Relaxed point defects in Dy2O3 (Ia-3)

Each is one defect in a periodic cell, named by the atoms that it adds and removes. Nearby atoms may have rearranged, and its site needn't be the most stable one. Unless it was free, the lattice is the bulk crystal's, which may come from another functional.

Tc in place of one Dy atom (Dy63O96Tc, charge +3, atomic moments summing to 1 μB), relaxed in r2SCAN:
160
Lattice="-10.5978 -10.5978 0 -10.5978 0 -10.5978 0 -10.5978 -10.5978" pbc="T T T"
O -11.897 -11.826 -20.424
O -14.841 -14.385 -19.838
O -17.286 -16.95 -19.707
Dy -13.586 -15.882 -18.541
Dy -12.894 -10.622 -18.527
Dy -15.906 -13.248 -18.209
Dy -10.54 -7.932 -18.189
O -17.276 -14.847 -17.39
O -14.504 -11.628 -17.417
O -9.223 -9.569 -17.393
O -16.95 -19.707 -17.287
O -14.847 -17.39 -17.276
O -11.649 -12.093 -17.343
O -12.107 -9.227 -17.043
O -19.707 -17.287 -16.95
O -14.413 -14.519 -16.95
Dy -13.249 -18.209 -15.906
Dy -15.898 -15.898 -15.898
Dy -18.541 -13.586 -15.882
Dy -13.252 -12.918 -15.9
Dy -10.593 -10.601 -15.887
Dy -7.939 -8.293 -15.875
O -12.106 -14.538 -14.855
O -9.117 -11.967 -14.861
O -14.397 -9.229 -14.859
O -14.385 -19.838 -14.841
O -17.39 -17.276 -14.846
O -11.628 -17.417 -14.504
O -16.95 -14.413 -14.519
O -14.855 -12.106 -14.538
O -9.562 -9.106 -14.534
O -11.646 -6.798 -14.534
O -14.519 -16.95 -14.413
O -9.229 -14.859 -14.397
O -19.838 -14.842 -14.385
O -11.974 -11.649 -14.43
O -6.662 -9.55 -14.398
Dy -15.882 -18.541 -13.586
Dy -10.602 -13.253 -13.588
Dy -12.918 -15.9 -13.252
Dy -3.007 -10.656 -13.264
Dy -13.587 -10.602 -13.253
Dy -12.903 -5.32 -13.257
Dy -18.209 -15.906 -13.249
Dy -8.292 -10.597 -13.243
Dy -10.622 -18.527 -12.894
Dy -15.899 -13.252 -12.918
Dy -5.32 -13.257 -12.903
Dy -10.598 -7.952 -12.903
O -9.227 -17.043 -12.107
O -14.538 -14.855 -12.106
O -17.343 -11.649 -12.093
O -6.661 -11.633 -12.089
O -11.974 -9.552 -12.097
O -9.229 -6.335 -12.079
O -11.649 -14.43 -11.974
O -9.552 -12.097 -11.974
O -14.86 -9.117 -11.967
O -4.152 -9.088 -11.968
O -6.337 -6.798 -11.966
O -11.627 -3.803 -11.973
O -11.825 -20.425 -11.896
O -20.424 -11.897 -11.826
O -12.093 -17.344 -11.649
O -17.417 -14.504 -11.627
O -6.798 -14.534 -11.646
O -14.429 -11.974 -11.649
O -3.803 -11.973 -11.627
O -9.099 -9.222 -11.643
O -12.089 -6.662 -11.633
Dy -13.263 -3.007 -10.655
Dy -10.601 -15.887 -10.593
Dy -13.252 -13.588 -10.602
Dy -18.527 -12.894 -10.623
Dy -7.952 -12.903 -10.598
Dy -15.887 -10.594 -10.601
Dy -10.598 -10.598 -10.598
Dy -5.308 -10.602 -10.594
Dy -13.243 -8.292 -10.597
Dy -2.668 -8.302 -10.573
Dy -7.943 -7.608 -10.594
Dy -10.594 -5.308 -10.602
Dy -5.299 -5.299 -10.598
Dy -7.932 -18.189 -10.541
O -9.106 -14.534 -9.562
O -12.097 -11.974 -9.552
O -17.392 -9.223 -9.569
O -3.779 -6.692 -9.568
O -6.766 -9.222 -9.546
O -14.398 -6.662 -9.55
O -9.103 -3.852 -9.547
O -0.772 -9.299 -9.37
O -9.37 -0.771 -9.299
O -9.569 -17.392 -9.223
O -14.859 -14.398 -9.229
O -17.043 -12.108 -9.227
O -6.335 -12.079 -9.229
O -11.643 -9.099 -9.222
O -9.546 -6.766 -9.222
O -11.967 -14.86 -9.117
O -9.222 -11.643 -9.099
O -14.534 -9.563 -9.106
O -3.852 -9.547 -9.102
O -6.657 -6.34 -9.09
O -11.969 -4.153 -9.088
Dy -10.597 -13.243 -8.292
Dy -15.875 -7.939 -8.293
Dy -5.296 -7.943 -8.277
Dy -10.574 -2.669 -8.302
Dy -12.903 -10.598 -7.952
Dy -8.293 -15.875 -7.939
Dy -7.608 -10.593 -7.943
Dy -18.188 -10.54 -7.932
Dy -8.277 -5.296 -7.944
Dy -2.986 -5.29 -7.947
Dy -10.593 -7.943 -7.608
Dy -5.314 -2.654 -7.61
O -14.534 -11.646 -6.797
O -9.222 -9.547 -6.766
O -1.357 -6.354 -6.811
O -11.966 -6.337 -6.798
O -6.676 -4.246 -6.783
O -9.55 -14.398 -6.662
O -11.633 -12.089 -6.661
O -6.34 -9.09 -6.658
O -4.246 -6.783 -6.676
O -9.567 -3.778 -6.692
O -6.81 -1.358 -6.354
O -6.798 -11.966 -6.337
O -12.079 -9.229 -6.335
O -9.09 -6.657 -6.34
O -3.806 -3.919 -6.349
Dy -13.257 -12.903 -5.321
Dy -10.602 -10.594 -5.308
Dy -5.299 -10.598 -5.299
Dy -7.943 -8.278 -5.296
Dy -2.654 -7.61 -5.313
Dy -10.598 -5.299 -5.299
Dy -5.298 -5.298 -5.298
Dy 0 -5.299 -5.299
Dy -7.947 -2.986 -5.29
Dy -5.299 0 -5.299
O -9.088 -11.969 -4.153
O -6.783 -6.676 -4.246
O -1.488 -3.909 -4.246
O -9.547 -9.103 -3.852
O -6.349 -3.806 -3.919
O -4.246 -1.488 -3.909
O -11.973 -11.627 -3.803
O -6.692 -9.568 -3.779
O -3.919 -6.349 -3.806
Dy -10.655 -13.264 -3.007
Dy -5.29 -7.947 -2.986
Dy -8.302 -10.573 -2.668
Dy -7.609 -5.313 -2.654
O -3.909 -4.246 -1.489
O -6.354 -6.811 -1.358
O -9.298 -9.37 -0.772
Dy -5.299 -5.299 0
Tc 0 0 0

Tc in place of one Dy atom (Dy31O48Tc, charge +4), relaxed in HSE06:
80
Lattice="0 0 -10.5978 0 10.5978 0 10.5978 0 0" pbc="T T T"
Dy 7.897 2.309 -10.586
Dy 2.688 3.027 -10.521
O 9.335 9.396 -9.902
O 3.842 1.386 -9.562
O 6.812 3.905 -9.571
O 1.48 6.754 -9.551
O 9.899 1.262 -9.399
O 1.201 9.899 -9.337
O 1.037 3.843 -9.214
O 6.347 6.803 -9.245
O 4.152 9.109 -9.229
O 6.753 1.048 -9.119
O 3.916 4.248 -9.107
O 9.225 6.445 -9.112
Dy 5.325 2.669 -8.282
Dy 0.013 7.898 -8.291
Dy 3.026 0.078 -7.911
Dy 2.317 5.326 -7.931
Dy 7.606 5.323 -7.94
Dy 8.287 10.583 -7.901
Dy 0.078 2.69 -7.573
Dy 5.273 7.937 -7.61
O 1.386 1.038 -6.757
O 9.241 4.249 -6.806
O 3.907 6.361 -6.776
O 9.548 9.116 -6.757
O 6.691 9.568 -6.816
O 4.247 1.493 -6.683
O 6.36 3.823 -6.691
O 1.028 6.814 -6.695
O 9.108 1.371 -6.448
O 1.492 3.917 -6.352
O 6.773 6.688 -6.364
O 3.793 9.241 -6.352
Dy 5.297 -0.001 -5.302
Dy 10.596 -0.001 -5.302
Dy 2.668 2.318 -5.274
Dy 7.936 2.99 -5.326
Dy 5.297 5.298 -5.302
Dy 10.596 5.299 -5.302
Dy 2.659 7.607 -5.277
Dy 7.927 8.279 -5.328
O 6.802 1.355 -4.252
O 9.103 6.68 -4.251
O 3.823 3.909 -4.239
O 1.487 9.226 -4.155
O 9.567 3.784 -3.908
O 4.235 6.773 -3.912
O 6.348 9.104 -3.92
O 3.904 1.03 -3.787
O 1.048 1.48 -3.846
O 6.688 4.236 -3.827
O 1.354 6.348 -3.797
O 9.21 9.559 -3.845
Dy 5.322 2.661 -2.993
Dy 10.517 7.907 -3.03
Dy 2.308 0.014 -2.702
Dy 2.989 5.275 -2.663
Dy 8.278 5.271 -2.672
Dy 7.569 10.519 -2.693
Dy 10.582 2.699 -2.312
Dy 5.27 7.929 -2.321
O 1.37 4.152 -1.491
O 6.679 6.35 -1.495
O 3.842 9.55 -1.483
O 6.444 1.488 -1.374
O 4.247 3.794 -1.359
O 9.557 6.755 -1.389
O 9.395 0.696 -1.264
O 0.698 9.334 -1.204
O 9.116 3.843 -1.051
O 3.783 6.692 -1.033
O 6.755 9.211 -1.041
O 1.261 1.202 -0.7
Dy 7.906 7.57 -0.08
Tc 0 0 -0.003
Dy 5.298 -0.001 -0.003
Dy 5.297 5.299 -0.003
Dy 10.596 5.299 -0.003
Dy 2.698 8.288 -0.017

Tc in place of one Dy atom (Dy31O48Tc, charge +3, atomic moments summing to 1 μB), loosely relaxed in HSE06:
80
Lattice="0 0 -10.5978 0 10.5978 0 10.5978 0 0" pbc="T T T"
Dy 7.931 2.282 -10.582
Dy 2.67 3.01 -10.532
O 9.312 9.378 -9.845
O 3.844 1.387 -9.559
O 6.815 3.903 -9.569
O 1.483 6.742 -9.556
O 9.84 1.284 -9.381
O 1.218 9.842 -9.316
O 1.041 3.845 -9.213
O 6.352 6.804 -9.244
O 4.158 9.111 -9.23
O 6.741 1.044 -9.116
O 3.916 4.246 -9.108
O 9.226 6.439 -9.114
Dy 5.326 2.665 -8.286
Dy 0.017 7.932 -8.318
Dy 3.009 0.068 -7.928
Dy 2.313 5.326 -7.935
Dy 7.609 5.318 -7.947
Dy 8.314 10.58 -7.934
Dy 0.067 2.671 -7.59
Dy 5.278 7.944 -7.613
O 1.386 1.042 -6.755
O 9.24 4.244 -6.806
O 3.912 6.362 -6.778
O 6.694 9.566 -6.819
O 4.245 1.492 -6.683
O 6.361 3.822 -6.687
O 1.03 6.816 -6.697
O 9.552 9.113 -6.745
O 9.111 1.37 -6.441
O 1.491 3.917 -6.354
O 6.775 6.684 -6.365
O 3.793 9.241 -6.356
Dy -0.001 0 -5.302
Dy 5.298 0 -5.302
Dy 2.664 2.314 -5.273
Dy 7.943 2.987 -5.32
Dy 5.298 5.299 -5.301
Dy 10.596 5.298 -5.302
Dy 2.652 7.61 -5.283
Dy 7.931 8.283 -5.329
O 6.802 1.356 -4.247
O 3.821 3.913 -4.238
O 9.104 6.68 -4.249
O 1.485 9.227 -4.161
O 1.043 1.484 -3.858
O 9.565 3.781 -3.905
O 4.234 6.776 -3.916
O 6.35 9.105 -3.92
O 3.902 1.031 -3.784
O 6.683 4.235 -3.824
O 1.355 6.353 -3.796
O 9.21 9.555 -3.847
Dy 5.317 2.653 -2.989
Dy 10.528 7.926 -3.013
Dy 2.281 0.018 -2.668
Dy 2.986 5.279 -2.656
Dy 8.282 5.271 -2.668
Dy 7.587 10.528 -2.675
Dy 10.579 2.666 -2.285
Dy 5.27 7.932 -2.317
O 1.369 4.159 -1.488
O 6.679 6.351 -1.495
O 3.854 9.553 -1.487
O 6.438 1.486 -1.373
O 4.243 3.794 -1.359
O 9.554 6.752 -1.389
O 9.377 0.755 -1.287
O 0.755 9.312 -1.222
O 9.112 3.855 -1.047
O 3.78 6.694 -1.035
O 6.752 9.211 -1.045
O 1.283 1.219 -0.758
Dy 7.924 7.587 -0.071
Dy 5.297 0 -0.003
Tc 10.597 0 -0.003
Dy 5.297 5.299 -0.003
Dy 10.596 5.299 -0.002
Dy 2.665 8.315 -0.021

Tc in place of one Dy atom (Dy31O48Tc, charge +2, atomic moments summing to 1.9 μB), loosely relaxed in HSE06:
80
Lattice="0 0 -10.5978 0 10.5978 0 10.5978 0 0" pbc="T T T"
Dy 7.951 2.273 -10.567
Dy 2.659 3.008 -10.54
O 9.285 9.375 -9.815
O 3.835 1.386 -9.559
O 6.812 3.912 -9.557
O 1.485 6.733 -9.559
O 9.739 1.347 -9.326
O 1.248 9.801 -9.309
O 1.044 3.847 -9.213
O 6.352 6.807 -9.243
O 4.167 9.117 -9.232
O 6.719 1.042 -9.109
O 3.916 4.246 -9.108
O 9.23 6.437 -9.114
Dy 5.322 2.663 -8.289
Dy 0.023 7.958 -8.338
Dy 8.33 0.002 -7.948
Dy 3.002 0.058 -7.938
Dy 2.306 5.324 -7.94
Dy 7.608 5.319 -7.949
Dy 0.043 2.655 -7.605
Dy 5.278 7.952 -7.615
O 1.382 1.044 -6.758
O 9.234 4.247 -6.805
O 3.913 6.358 -6.782
O 6.687 9.561 -6.817
O 4.242 1.493 -6.683
O 6.358 3.821 -6.684
O 1.032 6.819 -6.701
O 9.558 9.117 -6.745
O 9.11 1.373 -6.41
O 1.492 3.919 -6.352
O 6.776 6.684 -6.363
O 3.791 9.239 -6.357
Dy 10.596 0 -5.301
Dy 2.657 2.305 -5.273
Dy 7.946 2.99 -5.314
Dy 5.297 5.298 -5.302
Dy 10.596 5.299 -5.302
Dy 2.649 7.608 -5.287
Dy 7.938 8.292 -5.332
Dy 5.297 10.597 -5.301
O 6.804 1.358 -4.247
O 3.819 3.912 -4.239
O 9.102 6.678 -4.249
O 1.485 9.225 -4.194
O 1.039 1.481 -3.856
O 9.565 3.779 -3.903
O 4.238 6.775 -3.92
O 6.354 9.102 -3.92
O 3.908 1.037 -3.785
O 6.682 4.24 -3.821
O 1.361 6.349 -3.799
O 9.213 9.551 -3.843
Dy 5.319 2.646 -2.989
Dy 10.555 7.941 -2.997
Dy 2.987 5.279 -2.653
Dy 8.29 5.272 -2.662
Dy 7.594 10.541 -2.665
Dy 2.266 10.593 -2.655
Dy 10.569 2.64 -2.265
Dy 5.271 7.934 -2.314
O 1.366 4.159 -1.489
O 6.679 6.353 -1.496
O 3.878 9.557 -1.493
O 6.427 1.48 -1.37
O 4.242 3.789 -1.361
O 9.55 6.752 -1.39
O 9.347 0.796 -1.293
O 0.857 9.25 -1.278
O 9.112 3.865 -1.042
O 3.784 6.685 -1.046
O 6.762 9.21 -1.046
O 1.309 1.222 -0.786
Dy 7.937 7.59 -0.061
Tc -0.001 0.001 -0.002
Dy 0 5.3 -0.003
Dy 5.298 5.298 -0.004
Dy 2.643 8.324 -0.038
Dy 5.299 10.596 -0.002

Tc in place of one Dy atom (Dy31O48Tc, charge +1, atomic moments summing to 2.9 μB), loosely relaxed in HSE06:
80
Lattice="0 0 -10.5978 0 10.5978 0 10.5978 0 0" pbc="T T T"
Dy 7.967 2.262 -10.587
Dy 2.644 2.992 -10.56
O 9.233 9.313 -9.717
O 3.833 1.383 -9.558
O 6.811 3.912 -9.559
O 1.486 6.716 -9.558
O 9.713 1.363 -9.315
O 1.042 3.834 -9.217
O 6.352 6.807 -9.237
O 4.196 9.112 -9.228
O 1.283 9.714 -9.237
O 6.715 1.042 -9.113
O 3.917 4.249 -9.108
O 9.224 6.4 -9.115
Dy 5.315 2.658 -8.297
Dy 0.012 7.968 -8.338
Dy 2.991 0.039 -7.956
Dy 7.604 5.312 -7.952
Dy 8.335 10.583 -7.97
Dy 2.302 5.316 -7.941
Dy 0.038 2.645 -7.608
Dy 5.285 7.95 -7.608
O 1.382 1.043 -6.766
O 9.233 4.244 -6.81
O 3.916 6.354 -6.785
O 6.684 9.556 -6.814
O 4.248 1.492 -6.682
O 6.353 3.814 -6.683
O 1.04 6.812 -6.688
O 9.555 9.111 -6.718
O 9.111 1.372 -6.403
O 1.491 3.918 -6.351
O 6.781 6.68 -6.357
O 3.789 9.234 -6.356
Dy 5.297 -0.001 -5.301
Dy 10.596 0 -5.301
Dy 2.658 2.303 -5.284
Dy 7.949 2.993 -5.314
Dy 5.297 5.298 -5.302
Dy 10.596 5.299 -5.302
Dy 2.646 7.605 -5.288
Dy 7.938 8.294 -5.319
O 9.104 6.679 -4.252
O 6.806 1.363 -4.247
O 3.814 3.917 -4.246
O 1.484 9.225 -4.2
O 1.041 1.487 -3.884
O 9.555 3.786 -3.915
O 4.242 6.782 -3.92
O 6.347 9.105 -3.921
O 3.911 1.041 -3.789
O 6.679 4.243 -3.817
O 1.362 6.353 -3.793
O 9.213 9.554 -3.836
Dy 5.311 2.647 -2.995
Dy 10.558 7.952 -2.994
Dy 2.991 5.285 -2.65
Dy 8.293 5.281 -2.661
Dy 2.261 0.013 -2.632
Dy 7.604 10.559 -2.648
Dy 10.583 2.63 -2.265
Dy 5.28 7.939 -2.306
O 1.371 4.197 -1.487
O 6.678 6.348 -1.495
O 3.881 9.556 -1.489
O 9.312 0.883 -1.366
O 6.399 1.485 -1.375
O 4.243 3.79 -1.366
O 9.553 6.764 -1.386
O 0.884 9.233 -1.288
O 9.11 3.882 -1.044
O 3.784 6.685 -1.045
O 6.763 9.214 -1.046
O 1.361 1.285 -0.885
Dy 5.298 -0.001 -0.003
Tc 10.597 0 -0.002
Dy 5.297 5.298 -0.003
Dy 10.597 5.299 -0.003
Dy 7.951 7.606 -0.041
Dy 2.628 8.335 -0.017

Tc in place of one Dy atom (Dy31O48Tc, atomic moments summing to 1.9 μB), relaxed in HSE06:
80
Lattice="0 0 -10.5978 0 10.5978 0 10.5978 0 0" pbc="T T T"
Dy 7.98 2.261 -10.588
Dy 2.628 2.976 -10.582
O 3.822 1.379 -9.556
O 6.802 3.917 -9.556
O 1.487 6.694 -9.561
O 9.183 9.277 -9.63
O 9.628 1.413 -9.281
O 1.043 3.822 -9.221
O 6.352 6.806 -9.232
O 4.22 9.114 -9.227
O 1.317 9.63 -9.189
O 6.693 1.038 -9.112
O 3.918 4.247 -9.105
O 9.223 6.378 -9.115
Dy 5.31 2.651 -8.302
Dy 0.011 7.981 -8.339
Dy 2.975 0.017 -7.971
Dy 7.604 5.307 -7.957
Dy 8.336 10.587 -7.983
Dy 2.297 5.311 -7.95
Dy 0.017 2.628 -7.624
Dy 5.286 7.954 -7.607
O 1.378 1.044 -6.777
O 9.229 4.245 -6.808
O 3.919 6.349 -6.788
O 6.679 9.552 -6.807
O 4.246 1.494 -6.682
O 6.348 3.812 -6.68
O 1.043 6.803 -6.682
O 9.556 9.108 -6.697
O 9.112 1.374 -6.379
O 1.494 3.919 -6.353
O 6.786 6.677 -6.354
O 3.791 9.23 -6.355
Dy 5.298 0 -5.302
Dy 2.65 2.298 -5.289
Dy 7.953 2.993 -5.312
Dy 5.299 5.3 -5.301
Dy 10.597 5.298 -5.301
Dy 2.642 7.606 -5.293
Dy 7.945 8.298 -5.311
Dy -0.001 10.596 -5.303
O 3.811 3.92 -4.251
O 9.103 6.677 -4.251
O 6.805 1.368 -4.248
O 1.484 9.224 -4.222
O 1.038 1.488 -3.906
O 9.551 3.793 -3.919
O 4.246 6.786 -3.923
O 6.348 9.104 -3.923
O 3.916 1.044 -3.797
O 6.676 4.246 -3.813
O 1.367 6.352 -3.795
O 9.217 9.554 -3.826
Dy 5.306 2.642 -2.995
Dy 10.577 7.969 -2.979
Dy 8.298 5.289 -2.655
Dy 2.26 0.011 -2.619
Dy 2.991 5.288 -2.646
Dy 7.619 10.578 -2.631
Dy 10.586 2.617 -2.263
Dy 5.288 7.946 -2.302
O 1.373 4.22 -1.487
O 6.677 6.348 -1.496
O 3.903 9.557 -1.492
O 9.277 0.969 -1.416
O 6.378 1.485 -1.377
O 4.244 3.793 -1.37
O 9.553 6.774 -1.382
O 0.969 9.183 -1.323
O 1.411 1.318 -0.97
O 9.107 3.903 -1.043
O 3.793 6.68 -1.048
O 6.773 9.218 -1.046
Dy 5.297 0.001 -0.004
Tc 10.596 0 -0.003
Dy 5.297 5.299 -0.002
Dy 10.595 5.298 -0.002
Dy 7.968 7.621 -0.022
Dy 2.616 8.337 -0.013

Tc in place of one Dy atom (Dy31O48Tc, charge -1, atomic moments summing to 0.9 μB), loosely relaxed in HSE06:
80
Lattice="0 0 -10.5978 0 10.5978 0 10.5978 0 0" pbc="T T T"
Dy 2.623 2.967 -10.588
Dy 2.6 8.343 -10.595
O 3.825 1.379 -9.553
O 6.797 3.917 -9.559
O 1.489 6.67 -9.566
O 9.137 9.23 -9.579
O 9.58 1.47 -9.244
O 1.048 3.82 -9.22
O 6.353 6.798 -9.23
O 4.257 9.116 -9.223
O 6.688 1.033 -9.114
O 3.926 4.25 -9.101
O 9.219 6.351 -9.12
O 1.397 9.517 -9.079
Dy 5.312 2.643 -8.309
Dy 0.01 7.986 -8.332
Dy 2.971 0.005 -7.977
Dy 2.297 5.305 -7.954
Dy 7.609 5.297 -7.966
Dy 8.343 10.589 -7.999
Dy 0.015 2.618 -7.633
Dy 5.298 7.959 -7.609
O 1.383 1.047 -6.774
O 9.23 4.244 -6.804
O 3.923 6.349 -6.791
O 6.683 9.553 -6.803
O 4.258 1.501 -6.672
O 6.349 3.809 -6.678
O 1.046 6.792 -6.678
O 9.557 9.106 -6.684
O 9.117 1.373 -6.362
O 6.791 6.672 -6.354
O 1.5 3.923 -6.348
O 3.801 9.225 -6.35
Dy 5.3 -0.001 -5.302
Dy 2.648 2.295 -5.292
Dy 7.958 2.988 -5.31
Dy 0.003 5.295 -5.301
Dy 5.3 5.299 -5.301
Dy 2.639 7.606 -5.297
Dy 7.948 8.3 -5.307
Dy 0.001 10.595 -5.304
O 6.798 1.371 -4.252
O 3.811 3.923 -4.252
O 9.101 6.671 -4.258
O 1.482 9.221 -4.241
O 1.038 1.485 -3.92
O 9.549 3.801 -3.925
O 4.247 6.788 -3.924
O 6.339 9.095 -3.932
O 3.915 1.041 -3.801
O 6.675 4.245 -3.812
O 1.369 6.352 -3.798
O 9.217 9.549 -3.83
Dy 5.298 2.635 -2.992
Dy 10.583 7.976 -2.972
Dy 2.256 0.008 -2.603
Dy 2.989 5.294 -2.64
Dy 8.3 5.293 -2.65
Dy 7.627 10.586 -2.627
Dy 10.592 2.609 -2.27
Dy 5.288 7.952 -2.295
O 9.202 1.076 -1.523
O 1.379 4.246 -1.48
O 6.671 6.344 -1.501
O 3.91 9.561 -1.49
O 6.345 1.48 -1.381
O 4.246 3.798 -1.372
O 9.551 6.775 -1.383
O 1.019 9.125 -1.36
O 1.46 1.364 -1.024
O 9.107 3.922 -1.042
O 3.799 6.678 -1.046
O 6.773 9.216 -1.049
Dy 7.998 2.253 -0.005
Dy 5.298 5.298 -0.002
Dy 10.596 5.297 -0.002
Dy 7.975 7.626 -0.016
Tc -0.001 10.596 -0.003
Dy 5.298 10.596 -0.004

Tc in place of one Dy atom (Dy31O48Tc, charge -2), relaxed in HSE06:
80
Lattice="0 0 -10.5978 0 10.5978 0 10.5978 0 0" pbc="T T T"
Tc 0.031 0.019 -10.577
Dy 2.622 2.963 -10.583
Dy 2.602 8.338 -10.587
O 6.795 3.914 -9.558
O 1.492 6.662 -9.566
O 3.844 1.387 -9.547
O 9.05 9.17 -9.488
O 9.476 1.574 -9.165
O 1.061 3.832 -9.207
O 6.359 6.787 -9.225
O 4.288 9.125 -9.216
O 6.674 1.028 -9.116
O 3.942 4.259 -9.091
O 9.22 6.316 -9.127
O 1.442 9.464 -9.022
Dy 5.32 2.642 -8.306
Dy 10.592 7.996 -8.338
Dy 2.976 0.012 -7.986
Dy 8.351 0.008 -8.006
Dy 2.302 5.308 -7.952
Dy 7.615 5.287 -7.965
Dy 0.026 2.609 -7.632
Dy 5.314 7.964 -7.606
O 1.401 1.048 -6.762
O 9.236 4.245 -6.789
O 3.937 6.351 -6.788
O 6.69 9.554 -6.79
O 4.273 1.504 -6.665
O 6.364 3.807 -6.671
O 1.049 6.784 -6.68
O 9.568 9.107 -6.667
O 6.798 6.667 -6.353
O 3.818 9.222 -6.35
O 9.137 1.378 -6.32
O 1.516 3.93 -6.335
Dy 2.655 2.289 -5.287
Dy 7.977 2.989 -5.294
Dy 0.009 5.293 -5.3
Dy 5.309 5.296 -5.298
Dy 2.643 7.602 -5.308
Dy 7.96 8.301 -5.312
Dy 0.009 10.593 -5.3
Dy 5.307 10.594 -5.302
O 9.102 6.661 -4.263
O 1.48 9.206 -4.277
O 6.8 1.37 -4.248
O 3.819 3.923 -4.244
O 1.042 1.48 -3.933
O 9.567 3.805 -3.918
O 4.256 6.786 -3.927
O 6.346 9.091 -3.932
O 3.927 1.036 -3.812
O 6.68 4.242 -3.809
O 1.382 6.346 -3.807
O 9.217 9.539 -3.829
Dy 5.299 2.63 -2.992
Dy 10.596 7.972 -2.975
Dy 3.001 5.301 -2.631
Dy 8.314 5.283 -2.648
Dy 2.269 10.579 -2.599
Dy 7.633 10.584 -2.622
Dy 0.021 2.589 -2.257
Dy 5.296 7.947 -2.293
O 9.184 1.107 -1.558
O 1.391 4.274 -1.47
O 6.675 6.332 -1.503
O 3.94 9.554 -1.489
O 6.33 1.468 -1.388
O 4.258 3.807 -1.372
O 9.552 6.766 -1.389
O 1.119 9.038 -1.424
O 1.587 1.429 -1.131
O 6.778 9.205 -1.055
O 9.118 3.928 -1.04
O 3.816 6.676 -1.041
Dy 8.009 2.256 -0.016
Dy 0.008 5.294 0
Dy 5.305 5.294 0
Dy 7.985 7.62 -0.01
Dy 5.307 10.594 -0.002
